Relaxed structures: I-4 BAsO4(100) on Fd-3m Ge(110)

3 cells of BAsO4(100) on 4 of Ge(110), with [011] along [1-10]; the film is strained by +3.9% and −4.0% in the plane and +0.6% along its normal. The learned potential PET-MAD placed the film on the substrate, for up to three pairs of terminations. DFT then relaxed up to 6 Å on each side of the interface, with the rest of the substrate held and the rest of the film rigid, and the same atoms of each slab alone.

The interface (27 As, 27 B, 88 Ge, 8 H and 108 O atoms), relaxed in r2SCAN+rVV10:
258
Lattice="8.0016 0 0 0 11.316 0 0 0 57.6" pbc="T T F"
H 0.011 1.942 7.002
H 4.012 1.942 7.002
H 2.002 5.136 6.998
H 6.002 5.136 6.998
H 0.011 7.6 7.002
H 4.012 7.6 7.002
H 2.002 10.794 6.998
H 6.002 10.794 6.998
Ge 0.004 2.852 8.244
Ge 4.005 2.852 8.244
Ge 2.004 4.229 8.244
Ge 6.005 4.229 8.244
Ge 0.004 8.509 8.244
Ge 4.005 8.509 8.244
Ge 2.004 9.887 8.244
Ge 6.005 9.887 8.244
Ge 2.004 0.001 10.215
Ge 6.005 0.001 10.215
Ge 0.004 1.418 10.215
Ge 4.005 1.418 10.215
Ge 2.004 5.659 10.215
Ge 6.005 5.659 10.215
Ge 0.004 7.076 10.215
Ge 4.005 7.076 10.215
Ge 0.002 2.829 12.218
Ge 4.003 2.829 12.218
Ge 2.003 4.246 12.217
Ge 6.004 4.246 12.217
Ge 0.002 8.487 12.218
Ge 4.003 8.487 12.218
Ge 2.003 9.904 12.217
Ge 6.004 9.904 12.217
Ge 2 0 14.218
Ge 6.001 0 14.218
Ge 0 1.414 14.218
Ge 4.001 1.414 14.218
Ge 2 5.658 14.218
Ge 6.001 5.658 14.218
Ge 0 7.073 14.218
Ge 4.001 7.073 14.218
Ge 0 2.829 16.218
Ge 4.001 2.829 16.218
Ge 2 4.244 16.218
Ge 6.001 4.244 16.218
Ge 0 8.487 16.218
Ge 4.001 8.487 16.218
Ge 2 9.902 16.218
Ge 6.001 9.902 16.218
Ge 2 0 18.219
Ge 6.001 0 18.219
Ge 0 1.414 18.219
Ge 4.001 1.414 18.219
Ge 2 5.658 18.219
Ge 6.001 5.658 18.219
Ge 0 7.073 18.219
Ge 4.001 7.073 18.219
Ge 0 2.829 20.219
Ge 4.001 2.829 20.219
Ge 2 4.244 20.219
Ge 6.001 4.244 20.219
Ge 0 8.487 20.219
Ge 4.001 8.487 20.219
Ge 2 9.902 20.219
Ge 6.001 9.902 20.219
Ge 2 0 22.22
Ge 6.001 0 22.22
Ge 0 1.414 22.22
Ge 4.001 1.414 22.22
Ge 2 5.658 22.22
Ge 6.001 5.658 22.22
Ge 0 7.073 22.22
Ge 4.001 7.073 22.22
Ge 4.005 2.817 24.241
Ge 0.018 2.899 24.169
Ge 0.003 8.481 24.217
Ge 2.001 9.897 24.241
Ge 5.969 9.867 24.179
Ge 2.053 4.282 24.253
Ge 5.997 4.281 24.26
Ge 3.991 8.434 24.262
Ge 5.89 0.07 26.061
Ge 7.927 1.379 26.082
Ge 0.07 7.017 26.231
Ge 3.918 1.523 26.335
Ge 2.098 5.666 26.317
Ge 1.945 11.306 26.251
Ge 6.081 5.544 26.398
Ge 4.134 7.102 26.37
Ge 7.677 3.036 27.801
Ge 0.437 8.851 27.766
Ge 1.945 3.883 28.059
Ge 4.088 8.939 28.101
Ge 6.366 10.074 28.067
Ge 4.002 2.535 28.608
Ge 5.81 4.357 28.648
Ge 2.114 10.401 28.637
O 6.981 0.044 29.146
O 1.218 4.762 29.804
O 3.834 7.98 29.881
O 0.734 1.508 30.613
O 6.287 8.89 30.645
O 3.643 5.185 30.759
As 7.024 0.853 30.859
As 2.103 4.535 31.173
As 4.854 8.132 31.166
B 1.671 1.714 31.545
B 4.674 5.367 31.636
B 7.236 9.337 31.586
O 7.651 10.575 31.716
O 2.283 2.957 31.822
O 5.253 6.597 31.861
O 2.235 0.669 32.29
O 5.041 4.296 32.401
O 7.663 8.246 32.363
O 1.809 5.521 32.522
O 4.511 9.154 32.474
O 7.228 1.727 32.679
O 4.895 1.199 32.826
O 2.24 8.672 32.822
O 7.572 4.916 32.865
As 3.455 0.686 33.502
B 3.47 9.108 33.507
B 6.208 1.566 33.557
B 0.79 5.353 33.553
As 0.821 8.206 33.598
As 6.207 4.325 33.666
O 3.408 10.428 34.134
O 0.714 6.656 34.249
O 6.014 2.842 34.401
O 6.301 0.506 34.613
O 1.046 4.33 34.57
O 3.702 8.108 34.566
O 3.154 1.718 34.805
O 5.862 5.5 34.829
O 0.543 9.285 34.85
O 0.89 1.183 35.12
O 3.58 4.969 35.108
O 6.251 8.734 35.107
As 7.459 0.622 35.819
B 2.109 1.57 35.824
As 2.165 4.391 35.833
B 4.802 5.353 35.834
As 4.827 8.171 35.827
B 7.464 9.136 35.846
O 2.09 2.867 36.554
O 4.758 6.639 36.554
O 7.425 10.411 36.554
O 2.339 0.533 36.835
O 5.006 4.305 36.835
O 7.673 8.077 36.835
O 7.22 1.71 37.091
O 1.886 5.482 37.091
O 4.553 9.254 37.091
O 4.92 1.194 37.334
O 7.587 4.966 37.334
O 2.252 8.738 37.334
As 3.497 0.623 38.065
B 6.139 1.58 38.069
As 6.164 4.395 38.065
B 0.804 5.352 38.069
As 0.83 8.167 38.065
B 3.472 9.124 38.069
O 6.091 2.867 38.791
O 0.757 6.639 38.791
O 3.424 10.411 38.791
O 6.34 0.533 39.072
O 1.005 4.305 39.072
O 3.672 8.077 39.072
O 3.219 1.71 39.328
O 5.886 5.482 39.328
O 0.552 9.254 39.328
O 0.919 1.194 39.571
O 3.586 4.966 39.571
O 6.253 8.738 39.571
As 7.498 0.623 40.302
B 2.138 1.58 40.306
As 2.164 4.395 40.302
B 4.805 5.352 40.306
As 4.831 8.167 40.302
B 7.473 9.124 40.306
O 2.09 2.867 41.029
O 4.758 6.639 41.029
O 7.425 10.411 41.029
O 2.339 0.533 41.309
O 5.006 4.305 41.309
O 7.673 8.077 41.309
O 7.22 1.71 41.566
O 1.886 5.482 41.566
O 4.553 9.254 41.566
O 4.92 1.194 41.808
O 7.587 4.966 41.808
O 2.252 8.738 41.808
As 3.497 0.623 42.539
B 6.139 1.58 42.544
As 6.164 4.395 42.539
B 0.804 5.352 42.544
As 0.83 8.167 42.539
B 3.472 9.124 42.544
O 6.091 2.867 43.266
O 0.757 6.639 43.266
O 3.424 10.411 43.266
O 6.34 0.533 43.546
O 1.005 4.305 43.546
O 3.672 8.077 43.546
O 3.219 1.71 43.803
O 5.886 5.482 43.803
O 0.552 9.254 43.803
O 0.919 1.194 44.045
O 3.586 4.966 44.045
O 6.253 8.738 44.045
As 7.498 0.623 44.776
B 2.138 1.58 44.781
As 2.164 4.395 44.776
B 4.805 5.352 44.781
As 4.831 8.167 44.776
B 7.473 9.124 44.781
O 2.104 2.864 45.495
O 4.771 6.636 45.495
O 7.438 10.408 45.495
O 2.344 0.537 45.799
O 5.011 4.309 45.799
O 7.678 8.082 45.799
O 7.195 1.712 46.031
O 1.861 5.484 46.031
O 4.528 9.257 46.031
O 4.918 1.18 46.385
O 7.585 4.952 46.385
O 2.251 8.724 46.385
As 3.48 0.602 47.042
As 6.147 4.374 47.042
As 0.813 8.146 47.042
B 6.176 1.556 47.08
B 0.841 5.328 47.08
B 3.509 9.1 47.08
O 6.122 2.861 47.775
O 0.788 6.633 47.775
O 3.455 10.405 47.775
O 6.463 0.54 48.061
O 1.129 4.312 48.061
O 3.796 8.084 48.061
O 3.1 1.718 48.283
O 5.767 5.49 48.283
O 0.433 9.262 48.283
O 0.997 0.854 48.923
O 3.664 4.626 48.923
O 6.331 8.398 48.923
B 1.961 1.801 49.073
B 4.628 5.573 49.073
B 7.295 9.345 49.073
As 7.338 0.733 49.531
As 2.003 4.505 49.531
As 4.671 8.277 49.531
O 1.916 2.824 49.983
O 4.583 6.596 49.983
O 7.251 10.368 49.983
O 6.914 1.802 50.639
O 1.58 5.574 50.639
O 4.247 9.346 50.639

The strained slab of I-4 BAsO4(100) alone (27 As, 27 B and 108 O atoms), relaxed in r2SCAN+rVV10:
162
Lattice="8.0016 0 0 0 11.316 0 0 0 34.56" pbc="T T F"
O 6.225 0.36 6.962
O 0.89 4.132 6.962
O 3.558 7.904 6.962
O 0.898 1.016 7.625
O 3.566 4.788 7.625
O 6.233 8.56 7.625
As 7.367 0.328 8.073
As 2.032 4.1 8.073
As 4.699 7.872 8.073
B 1.887 1.293 8.526
B 4.554 5.065 8.525
B 7.221 8.836 8.526
O 2.487 2.503 8.697
O 5.155 6.275 8.697
O 7.822 10.047 8.697
O 2.326 0.229 9.312
O 4.993 4.001 9.312
O 7.66 7.772 9.312
O 7.228 1.223 9.542
O 1.893 4.995 9.542
O 4.561 8.767 9.542
O 4.92 0.774 9.811
O 7.587 4.546 9.811
O 2.253 8.318 9.811
As 3.506 0.243 10.546
B 6.167 1.16 10.505
As 6.173 4.016 10.546
B 0.832 4.932 10.505
As 0.838 7.787 10.546
B 3.5 8.704 10.504
O 6.101 2.471 11.208
O 0.766 6.243 11.208
O 3.434 10.014 11.208
O 6.349 0.149 11.569
O 1.014 3.922 11.569
O 3.682 7.694 11.568
O 3.191 1.325 11.798
O 5.859 5.098 11.798
O 0.524 8.87 11.798
O 0.914 0.791 12.085
O 3.582 4.563 12.085
O 6.249 8.335 12.085
As 7.493 0.225 12.803
B 2.133 1.183 12.809
As 2.159 3.997 12.803
B 4.8 4.955 12.809
As 4.826 7.769 12.803
B 7.467 8.727 12.809
O 2.1 2.47 13.529
O 4.768 6.242 13.529
O 7.435 10.014 13.529
O 2.349 0.136 13.81
O 5.016 3.908 13.81
O 7.683 7.68 13.81
O 7.23 1.312 14.066
O 1.896 5.085 14.066
O 4.563 8.857 14.066
O 4.93 0.797 14.309
O 7.597 4.569 14.309
O 2.262 8.341 14.309
As 3.507 0.226 15.04
B 6.149 1.183 15.044
As 6.175 3.998 15.04
B 0.815 4.955 15.044
As 0.84 7.77 15.04
B 3.482 8.727 15.044
O 6.101 2.47 15.766
O 0.767 6.242 15.766
O 3.434 10.014 15.766
O 6.35 0.136 16.047
O 1.015 3.908 16.047
O 3.682 7.68 16.047
O 3.229 1.312 16.303
O 5.897 5.085 16.303
O 0.562 8.857 16.303
O 0.929 0.797 16.546
O 3.596 4.569 16.546
O 6.263 8.341 16.546
As 7.508 0.226 17.277
B 2.148 1.183 17.281
As 2.174 3.998 17.277
B 4.815 4.955 17.281
As 4.841 7.77 17.277
B 7.483 8.727 17.281
O 2.1 2.47 18.003
O 4.768 6.242 18.003
O 7.435 10.014 18.003
O 2.349 0.136 18.284
O 5.016 3.908 18.284
O 7.683 7.68 18.284
O 7.23 1.312 18.54
O 1.896 5.085 18.54
O 4.563 8.857 18.54
O 4.93 0.797 18.783
O 7.597 4.569 18.783
O 2.262 8.341 18.783
As 3.507 0.226 19.514
B 6.149 1.183 19.518
As 6.175 3.998 19.514
B 0.815 4.955 19.518
As 0.84 7.77 19.514
B 3.482 8.727 19.518
O 6.101 2.47 20.24
O 0.767 6.242 20.24
O 3.434 10.014 20.24
O 6.35 0.136 20.521
O 1.015 3.908 20.521
O 3.682 7.68 20.521
O 3.229 1.312 20.777
O 5.897 5.085 20.777
O 0.562 8.857 20.777
O 0.929 0.797 21.02
O 3.596 4.569 21.02
O 6.263 8.341 21.02
As 7.508 0.226 21.751
B 2.148 1.183 21.755
As 2.174 3.998 21.751
B 4.815 4.955 21.755
As 4.841 7.77 21.751
B 7.483 8.727 21.755
O 2.114 2.467 22.469
O 4.781 6.239 22.469
O 7.448 10.011 22.469
O 2.354 0.14 22.774
O 5.021 3.912 22.774
O 7.688 7.684 22.774
O 7.205 1.315 23.006
O 1.871 5.087 23.006
O 4.538 8.859 23.006
O 4.928 0.783 23.36
O 7.595 4.555 23.36
O 2.261 8.327 23.36
As 3.49 0.205 24.017
As 6.157 3.977 24.017
As 0.823 7.749 24.017
B 6.186 1.159 24.055
B 0.851 4.931 24.055
B 3.519 8.703 24.055
O 6.132 2.464 24.75
O 0.798 6.236 24.75
O 3.465 10.008 24.75
O 6.473 0.142 25.036
O 1.139 3.914 25.036
O 3.806 7.686 25.036
O 3.11 1.321 25.257
O 5.777 5.093 25.257
O 0.443 8.865 25.257
O 1.007 0.457 25.898
O 3.674 4.229 25.898
O 6.341 8.001 25.898
B 1.971 1.404 26.048
B 4.638 5.176 26.048
B 7.306 8.948 26.048
As 7.348 0.336 26.506
As 2.013 4.108 26.506
As 4.681 7.88 26.506
O 1.926 2.427 26.958
O 4.593 6.199 26.958
O 7.261 9.971 26.958
O 6.924 1.405 27.614
O 1.59 5.177 27.614
O 4.257 8.949 27.614
